Relaxed surfaces of YLuO2F2 (R3m)

Miller indices refer to the conventional cell with roughly a = 3.7 Å, c = 18.6 Å. A slab's termination, or an adsorbate's site, needn't be the most stable one. Unless it was free, the lattice is the bulk crystal's, which may come from another functional.

A (0001) slab (4 F, 2 Lu, 4 O and 2 Y atoms), relaxed in r2SCAN with the first 6 atoms held:
12
Lattice="3.7604 0 0 -1.8802 3.2566 0 0 0 26.4357" pbc="T T F"
O 1.88 1.086 10.906
Y 0 2.171 11.486
F 0 0 12.543
F 0 2.171 13.893
Lu 0 0 14.932
O 1.88 1.086 15.445
F 0 0 7.657
Lu 1.88 1.086 8.705
O 0 2.171 9.234
O 0 0 17.132
Y 1.88 1.086 17.704
F 0 2.171 18.784

A (11-20) slab (12 F, 6 Lu, 12 O and 6 Y atoms), relaxed in r2SCAN:
36
Lattice="6.5131 0 0 2.171 6.243 0 0 0 24.7009" pbc="T T F"
F 4.234 0.759 7.539
F 4.387 5.584 7.552
O 6.561 2.307 7.731
O 2.151 3.862 7.681
Y 6.568 4.495 7.774
Lu 2.137 1.713 7.877
Y 3.264 4.541 9.426
F 1.096 0.67 9.543
Lu 5.421 1.74 9.454
O 5.429 3.978 9.54
F 7.583 5.622 9.474
O 3.261 2.237 9.595
F 4.353 0.69 11.421
O 6.512 2.259 11.387
O 2.17 3.976 11.386
Y 6.511 4.549 11.45
F 4.353 5.601 11.406
Lu 2.169 1.751 11.472
Lu 5.425 1.751 13.229
F 1.096 0.69 13.28
O 3.255 2.259 13.314
O 5.426 3.976 13.315
Y 3.254 4.549 13.251
F 7.609 5.601 13.295
O 6.518 2.237 15.106
F 4.352 0.67 15.158
Lu 2.165 1.74 15.247
O 2.172 3.978 15.161
F 4.326 5.622 15.226
Y 6.521 4.541 15.275
Lu 5.393 1.713 16.824
Y 3.311 4.495 16.926
O 3.304 2.307 16.97
O 5.408 3.862 17.019
F 7.644 5.584 17.149
F 0.978 0.759 17.162

A (01-12) slab (10 F, 5 Lu, 10 O and 5 Y atoms), relaxed in r2SCAN with the first 10 atoms held:
30
Lattice="3.7604 0 0 0 6.6097 0 0 0 29.1886" pbc="T T F"
O 0 2.31 12.311
F 1.88 5.488 12.267
O 0 6.597 13.802
F 1.88 3.5 13.874
Y 0 2.145 14.552
Lu 1.88 5.756 14.659
F 0 4.419 15.343
O 1.88 1.241 15.387
F 0 2.43 16.95
O 1.88 5.528 16.878
F 1.88 5.569 7.577
O 0 2.17 7.754
Y 0 4.267 8.43
Lu 1.88 1.32 8.516
F 0 6.516 9.191
O 1.88 3.426 9.278
O 1.88 1.064 10.715
F 0 4.563 10.796
Y 1.88 3.221 11.487
Lu 0 0.221 11.567
Y 1.88 1.067 17.646
Lu 0 4.697 17.704
F 1.88 3.336 18.412
O 0 0.169 18.488
O 0 4.422 19.874
F 1.88 1.361 20.058
Lu 1.88 3.619 20.695
Y 0 6.549 20.746
O 1.88 5.617 21.479
F 0 2.375 21.607

A (01-18) slab (12 F, 6 Lu, 12 O and 6 Y atoms), relaxed in r2SCAN with the first 18 atoms held:
36
Lattice="3.7604 0 0 0 10.6953 0 0 0 26.8836" pbc="T T F"
Y 1.88 0.003 11.405
F 0 4.053 11.459
O 0 6.721 11.452
F 0 1.502 11.63
O 0 9.479 11.568
Lu 1.88 5.541 11.669
Y 0 8.054 13.306
F 1.88 1.409 13.36
O 1.88 4.077 13.353
O 1.88 6.835 13.469
F 1.88 9.553 13.531
Lu 0 2.896 13.57
Y 1.88 5.41 15.207
O 0 1.433 15.254
F 0 9.46 15.261
O 0 4.19 15.37
F 0 6.909 15.432
Lu 1.88 0.252 15.471
F 0 9.293 7.687
O 0 1.297 7.79
Lu 1.88 0.163 8.014
Y 0 2.631 9.525
F 1.88 6.845 9.529
F 1.88 4.079 9.583
O 1.88 9.432 9.599
O 1.88 1.446 9.746
Lu 0 8.206 9.77
Y 0 2.727 17.103
O 1.88 9.48 17.062
O 1.88 1.471 17.26
F 1.88 6.903 17.298
Lu 0 8.339 17.277
F 1.88 4.113 17.357
Y 1.88 0.01 18.895
O 0 9.508 19.057
F 0 1.551 19.24
